Relaxed structures from a DFT study of one Ru atom on free-standing monolayer h-BN with a divacancy

They can include metastable forms and reference structures, such as a clean host or a free molecule. Learned potentials proposed many of the starting structures, and made any amorphous part.

A slab (B35N35Ru, net moment 2 μB), relaxed in r2SCAN+rVV10:
71
Lattice="14.9964 0 0 -7.4982 12.9873 0 0 0 14" pbc="T T F"
N 1.873 6.147 6.433
N 4.376 6.13 6.435
B 3.123 6.854 6.427
N 3.11 8.29 6.432
B 6.87 0.359 6.541
N 4.381 1.812 6.543
N 6.885 1.801 6.535
B 3.148 2.549 6.549
B 5.638 2.525 6.518
B 8.145 2.514 6.549
N 0.641 4.008 6.528
N 3.137 3.984 6.487
N 5.636 3.966 6.488
N 8.139 3.958 6.534
B -0.621 4.702 6.533
B 1.886 4.712 6.475
B 4.387 4.693 6.464
B 6.889 4.68 6.499
B 9.392 4.675 6.549
N -3.124 6.132 6.54
N -0.632 6.146 6.489
N 6.881 6.122 6.488
N 9.38 6.123 6.535
B 5.627 6.84 6.463
B 8.13 6.84 6.518
B -1.884 6.864 6.512
B 0.616 6.864 6.454
B 10.621 6.857 6.541
N -1.895 8.311 6.51
N 0.608 8.306 6.454
N 5.615 8.277 6.486
N 8.119 8.286 6.542
B -3.147 9.034 6.543
B -0.643 9.028 6.49
B 1.861 9.02 6.453
B 4.36 8.996 6.474
B 6.864 8.985 6.548
N 4.347 10.427 6.526
N -0.648 10.472 6.51
N 1.858 10.46 6.488
B -1.9 11.194 6.543
B 0.611 11.185 6.511
B 3.114 11.173 6.531
N 0.625 12.626 6.539
B 9.392 0.349 6.568
B 4.347 0.373 6.569
N 1.897 1.843 6.635
N 9.396 1.792 6.585
B 10.658 2.504 6.618
N -1.852 3.955 6.587
N 10.643 3.953 6.585
B 11.891 4.678 6.569
N -4.394 8.311 6.55
B 9.348 9.035 6.568
N 6.85 10.421 6.633
N -5.677 10.499 6.62
N -3.161 10.482 6.565
B -4.415 11.206 6.609
N -1.897 12.636 6.55
N 3.146 12.612 6.585
N -4.434 12.652 6.621
B 11.927 0.333 6.69
B 1.822 0.413 6.722
N 11.91 1.781 6.69
B 13.173 2.49 6.692
B 0.65 2.581 6.655
B 5.587 11.132 6.652
B 8.051 11.202 6.72
N -0.542 1.847 6.817
N 5.627 12.532 6.813
Ru 14.873 0.069 7.573
